Relaxed structures: P-4m2 AlGaAs2(100) [zincblende (110)] on I-42d AgAlTe2(101)

6 cells of AlGaAs2(100) on 3 of AgAlTe2(101), with [012] along [1-3-1]; the film is strained by −2.0% and −3.0% in the plane and +1.7% along its normal. The learned potential PET-MAD placed the film on the substrate, for up to three pairs of terminations. DFT then relaxed up to 6 Å on each side of the interface, with the rest of the substrate held and the rest of the film rigid, and the same atoms of each slab alone.

The strained slab of P-4m2 AlGaAs2(100) [zincblende (110)] alone (36 Al, 72 As and 36 Ga atoms), relaxed in r2SCAN+rVV10:
144
Lattice="9.5066 6.7986 0 -9.5066 6.7986 0 0 0 36" pbc="T T F"
As 1.652 5.39 6.568
As -1.517 7.656 6.568
As 7.99 7.656 6.568
As -4.686 9.922 6.568
As 4.821 9.922 6.568
As 1.652 12.189 6.568
Ga 0.755 0.69 7.287
Ga -2.413 2.956 7.287
Ga -5.583 5.222 7.287
Ga 3.924 5.222 7.287
Ga 0.755 7.488 7.287
Ga -2.414 9.754 7.287
Al 1.009 4.448 8.753
Al -2.161 6.714 8.753
Al 7.346 6.714 8.752
Al -5.329 8.98 8.753
Al 4.177 8.98 8.753
Al 1.008 11.246 8.753
As 1.768 2.151 8.898
As -1.401 4.418 8.898
As -4.57 6.684 8.898
As 4.936 6.684 8.898
As 1.768 8.95 8.898
As -1.401 11.216 8.898
Ga 0.987 1.015 10.92
Ga -2.181 3.281 10.92
Ga -5.35 5.547 10.92
As 1.743 5.513 10.858
Ga 4.157 5.548 10.92
As -1.426 7.78 10.858
Ga 0.987 7.814 10.92
As 8.081 7.779 10.858
As -4.595 10.046 10.858
As 4.912 10.046 10.858
Ga -2.182 10.08 10.92
As 1.743 12.312 10.858
As 1.764 2.149 12.919
As -1.405 4.415 12.919
Al 0.996 4.432 12.919
As -4.574 6.682 12.919
Al -2.173 6.698 12.919
As 4.933 6.682 12.919
Al 7.334 6.698 12.919
As 1.764 8.948 12.919
Al -5.342 8.964 12.919
Al 4.165 8.964 12.919
As -1.405 11.214 12.919
Al 0.996 11.231 12.919
Ga 1.004 1.024 14.95
Ga -2.165 3.29 14.95
Ga -5.334 5.556 14.95
Ga 4.173 5.556 14.95
Ga 1.004 7.823 14.95
Ga -2.165 10.089 14.95
As 1.764 5.525 14.951
As -1.405 7.791 14.951
As 8.102 7.791 14.951
As -4.574 10.057 14.951
As 4.933 10.057 14.951
As 1.764 12.323 14.951
As 1.764 2.149 16.981
As -1.405 4.415 16.981
Al 0.996 4.432 16.982
As -4.574 6.682 16.981
Al -2.173 6.698 16.982
As 4.933 6.682 16.981
Al 7.334 6.698 16.982
As 1.764 8.948 16.981
Al -5.342 8.964 16.982
Al 4.165 8.964 16.982
As -1.405 11.214 16.981
Al 0.996 11.231 16.982
Ga 1.004 1.024 19.012
Ga -2.165 3.29 19.012
As 1.764 5.525 19.013
Ga -5.334 5.556 19.012
Ga 4.173 5.556 19.012
As -1.405 7.791 19.013
Ga 1.004 7.823 19.012
As 8.102 7.791 19.013
As -4.574 10.057 19.013
Ga -2.165 10.089 19.012
As 4.933 10.057 19.013
As 1.764 12.323 19.013
As 1.764 2.149 21.044
As -1.405 4.415 21.044
Al 0.996 4.432 21.044
As -4.574 6.682 21.044
Al -2.173 6.698 21.044
As 4.933 6.682 21.044
Al 7.334 6.698 21.044
As 1.764 8.948 21.044
Al -5.342 8.964 21.044
Al 4.165 8.964 21.044
As -1.405 11.214 21.044
Al 0.996 11.231 21.044
Ga 1.004 1.024 23.074
Ga -2.165 3.29 23.074
As 1.764 5.525 23.076
Ga -5.334 5.556 23.074
Ga 4.173 5.556 23.074
As -1.405 7.791 23.076
Ga 1.004 7.823 23.074
As 8.102 7.791 23.076
As -4.574 10.057 23.076
Ga -2.165 10.089 23.074
As 4.933 10.057 23.076
As 1.764 12.323 23.076
As 1.756 2.117 25.125
As -1.412 4.384 25.125
Al 0.995 4.411 25.086
As -4.581 6.65 25.125
As 4.925 6.65 25.125
Al -2.174 6.677 25.086
Al 7.332 6.677 25.086
Al -5.343 8.943 25.086
As 1.756 8.916 25.125
Al 4.163 8.943 25.086
As -1.412 11.182 25.125
Al 0.995 11.209 25.086
As 1.762 5.527 27.111
As -1.407 7.793 27.111
As 8.1 7.793 27.111
As -4.576 10.059 27.111
As 4.931 10.059 27.111
As 1.762 12.325 27.111
Ga 1.01 1.034 27.227
Ga -2.159 3.3 27.227
Ga -5.328 5.567 27.227
Ga 4.178 5.567 27.227
Ga 1.01 7.833 27.227
Ga -2.159 10.099 27.227
Al 0.752 4.07 28.742
Al -2.417 6.336 28.742
Al 7.09 6.336 28.742
Al -5.586 8.602 28.742
Al 3.921 8.602 28.742
Al 0.752 10.868 28.742
As 1.64 1.959 29.427
As -1.529 4.225 29.427
As -4.698 6.491 29.427
As 4.809 6.491 29.427
As 1.64 8.758 29.427
As -1.529 11.024 29.427
